Relaxed structures: KTa0.75Sb0.25O3/SrSnO3 on PrScO3(001)

Each layer is strained to the substrate's lattice, and an alloy is one ordered cell. In a superlattice, the layers' middles were held while the interfaces relaxed.

A superlattice of the two layers (K11O72Sb3Sn13Sr13Ta8), relaxed in r2SCAN:
120
Lattice="5.708 0 0 0 5.708 0 0 0 48.1428" pbc="T T T"
Ta 5.682 0.017 0
O 4.322 1.417 0.002
Sn 2.854 2.871 0.003
O 0.069 0.003 1.965
K 2.853 0.009 1.988
O 2.772 2.859 2.024
K 5.701 2.865 1.99
Ta 0.008 0.005 3.973
O 1.417 1.423 4
O 4.286 1.424 3.953
Sb 2.849 2.859 3.964
O 1.416 4.293 4.001
O 4.285 4.294 3.953
K 2.859 0.002 5.948
O 2.864 2.856 5.948
K 5.705 2.856 5.948
O 5.696 0.003 5.952
Ta 0 0 7.926
O 1.427 1.427 7.926
O 4.281 1.427 7.926
Ta 2.854 2.854 7.926
O 1.427 4.281 7.926
O 4.281 4.281 7.926
O 0 0 9.907
K 2.854 0 9.906
K 0 2.854 9.906
O 2.854 2.854 9.907
Ta 0 0 11.889
O 1.424 1.424 11.889
O 4.284 1.424 11.889
Sb 2.854 2.854 11.889
O 1.424 4.284 11.889
O 4.284 4.284 11.889
O 0 0 13.871
K 2.854 0 13.873
K 0 2.854 13.873
O 2.854 2.854 13.871
O 1.425 1.429 15.841
Ta 2.856 2.857 15.844
O 1.426 4.28 15.84
Ta 0.007 0.003 15.851
O 4.278 1.43 15.861
O 4.277 4.279 15.861
K 2.847 0.004 17.81
K 0.003 2.858 17.825
O 2.812 2.856 17.833
O 0.035 5.707 17.826
Ta 5.69 0.006 19.821
O 4.277 1.414 19.755
Sb 2.862 2.864 19.804
O 4.267 4.309 19.759
O 1.457 1.399 19.886
O 1.455 4.314 19.885
O 3.003 2.827 21.737
K 0.014 2.879 21.84
O 5.549 5.696 21.751
Sr 2.858 0.065 21.866
O 1.656 4.477 23.64
O 1.326 1.528 23.668
Sn 2.848 2.843 23.833
Sn 0.029 5.683 23.836
O 4.12 1.24 23.988
O 4.432 4.126 24.062
Sr 5.694 2.715 25.833
Sr 2.871 5.585 25.825
O 0.327 0.052 25.864
O 2.523 2.91 25.862
O 4.077 1.221 27.61
O 4.495 4.068 27.617
Sn 2.862 2.855 27.883
Sn 5.703 5.706 27.885
O 1.227 1.625 28.146
O 1.631 4.48 28.151
Sr 2.823 0.153 29.898
O 3.228 2.778 29.909
Sr 0.031 3.005 29.897
O 5.334 5.635 29.909
O 1.234 1.618 31.647
O 1.62 4.472 31.647
Sn 0 0 31.93
Sn 2.854 2.854 31.93
O 4.088 1.236 32.213
O 4.474 4.09 32.213
O 0.378 0.074 33.957
Sr 5.677 2.702 33.957
O 2.476 2.928 33.957
Sr 2.885 5.556 33.957
O 4.088 1.236 35.7
O 4.474 4.09 35.7
Sn 0 0 35.983
Sn 2.854 2.854 35.983
O 1.234 1.618 36.266
O 1.62 4.472 36.266
Sr 2.823 0.152 38.01
O 3.232 2.78 38.01
Sr 0.031 3.006 38.01
O 5.33 5.634 38.01
O 1.23 1.621 39.763
O 1.624 4.474 39.762
Sn 2.857 2.852 40.032
Sn 5.705 5.706 40.031
O 4.084 1.23 40.318
O 4.478 4.084 40.318
O 0.354 0.063 42.057
Sr 5.683 2.7 42.068
O 2.502 2.921 42.061
Sr 2.879 5.553 42.066
O 4.057 1.191 43.872
O 4.505 4.049 43.878
Sn 2.84 2.841 44.087
Sn 0.013 5.695 44.081
O 1.19 1.65 44.32
O 1.659 4.504 44.328
Sr 2.862 0.071 46.144
O 3.122 2.807 46.11
Sr 5.696 2.92 46.145
O 5.479 5.686 46.127
O 1.4 1.407 47.926
O 1.402 4.324 47.92
O 4.308 4.325 48.138
